Relaxed surfaces of BeCdTe2 (I-42d)

Miller indices refer to the conventional cell with roughly a = 6.1 Å, c = 11.8 Å. A slab's termination, or an adsorbate's site, needn't be the most stable one. Unless it was free, the lattice is the bulk crystal's, which may come from another functional.

A (110) slab (6 Be, 6 Cd and 12 Te atoms), relaxed in r2SCAN+rVV10:
24
Lattice="7.3151 0 0 -2.1593 6.9892 0 0 0 25.6726" pbc="T T F"
Te 0.261 2.772 6.99
Te 2.433 5.97 7.437
Cd 7.034 0.213 7.897
Be 2.254 3.633 7.929
Te 3.722 2.423 9.361
Cd -0.948 3.437 9.443
Be 1.569 6.94 9.508
Te -0.753 6.213 9.869
Te 2.887 6.259 11.506
Cd 2.664 3.462 11.782
Be -2.079 6.94 11.807
Te 0.046 2.41 11.903
Te -1.034 5.905 13.769
Be -0.999 3.446 13.865
Cd 1.584 6.957 13.89
Te 3.966 2.764 14.166
Te 0.326 2.719 15.803
Be 2.649 3.446 16.164
Cd -2.028 6.932 16.23
Te 2.642 5.918 16.311
Be 3.334 0.139 17.743
Cd 5.955 3.708 17.776
Te 3.513 2.475 18.235
Te -0.818 6.266 18.682

A (102) slab (10 Be, 10 Cd and 20 Te atoms), relaxed in r2SCAN+rVV10:
40
Lattice="6.1413 0 0 0 17.014 0 0 0 23.3062" pbc="T T F"
Te 1.611 4.662 7.016
Te 1.186 0.062 7.223
Te 1.843 8.582 7.213
Te 1.426 12.501 7.458
Cd 2.714 2.276 7.839
Be 2.757 6.522 7.934
Cd 2.725 14.892 7.909
Be 2.762 10.621 8.007
Cd 0.18 4.289 9.419
Te 4.679 10.817 9.381
Be 0.137 17.008 9.42
Cd 0.159 8.513 9.465
Be 0.079 12.737 9.48
Te 5.015 14.88 9.473
Te 4.435 6.396 9.611
Te 4.761 1.936 9.676
Te 1.621 0.147 11.413
Be 3.205 2.047 11.581
Cd 3.15 14.797 11.588
Te 1.943 4.164 11.653
Be 3.205 6.28 11.725
Cd 3.15 10.544 11.718
Te 1.282 12.671 11.653
Te 1.621 8.18 11.893
Te 4.761 6.391 13.63
Te 4.435 1.931 13.695
Te 5.015 10.461 13.834
Be 0.079 12.605 13.827
Cd 0.159 16.828 13.841
Cd 0.18 4.038 13.887
Be 0.137 8.333 13.886
Te 4.679 14.524 13.925
Be 2.762 14.72 15.3
Be 2.757 1.805 15.373
Cd 2.725 10.449 15.397
Cd 2.714 6.051 15.467
Te 1.426 12.84 15.848
Te 1.186 8.265 16.083
Te 1.843 16.759 16.093
Te 1.611 3.665 16.291

A (103) slab (16 Be, 16 Cd and 32 Te atoms), relaxed in r2SCAN+rVV10 with the first 22 atoms held:
64
Lattice="11.3553 0 0 3.3214 11.825 0 0 0 27.6077" pbc="T T F"
Te 7.117 2.785 11.571
Te 8.777 8.698 11.571
Be 8.46 0.813 12.15
Be 10.12 6.726 12.15
Te 10.8 1.43 12.564
Te 12.461 7.343 12.564
Be 2.782 5.598 12.977
Be 4.443 11.51 12.977
Te 3.295 0.669 13.557
Te 4.956 6.582 13.557
Cd 6.799 4.469 13.804
Cd 8.46 10.382 13.804
Te 9.306 5.68 14.217
Te 10.967 11.593 14.217
Cd 10.816 3.341 14.631
Cd 12.477 9.253 14.631
Te 2.135 4.185 14.878
Te 3.795 10.097 14.878
Be 3.478 2.213 15.457
Be 5.138 8.125 15.457
Te 5.818 2.83 15.871
Te 7.479 8.742 15.871
Te 7.823 2.744 7.41
Te 9.492 9.232 7.431
Cd 6.672 0.224 7.539
Te 0.906 1.448 8.132
Te 2.499 7.364 8.08
Cd 11.119 7.179 8.46
Cd 9.628 1.002 8.599
Te 6.106 5.983 8.958
Te 4.383 0.124 9.309
Be 3.78 5.766 9.279
Be 5.362 11.644 9.362
Be 7.558 4.094 9.527
Be 9.284 10.096 9.674
Te 9.861 5.224 10.103
Te 11.603 11.041 10.319
Cd 11.72 3.104 10.409
Cd 13.477 8.893 10.41
Te 2.892 4.286 10.929
Te 4.613 10.094 10.979
Cd 6.169 7.656 11.2
Cd 4.456 2 11.375
Be 7.473 1.089 16.236
Be 9.081 6.955 16.342
Te 11.351 7.933 16.842
Te 9.679 2.008 16.865
Cd 1.85 5.821 17.188
Cd 3.496 11.704 17.224
Te 2.733 1.091 17.521
Te 4.333 7.098 17.521
Cd 5.978 4.821 17.97
Te 10.115 11.313 18.038
Be 10.114 3.936 18.19
Cd 7.328 10.285 18.201
Be 11.925 9.707 18.296
Te 8.581 5.72 18.378
Be 2.639 2.927 19.04
Be 4.419 8.845 19.22
Te 12.148 4.351 19.35
Te 13.859 10.273 19.449
Cd 5.851 1.536 19.471
Te 4.555 3.693 20.273
Te 6.274 9.36 20.484
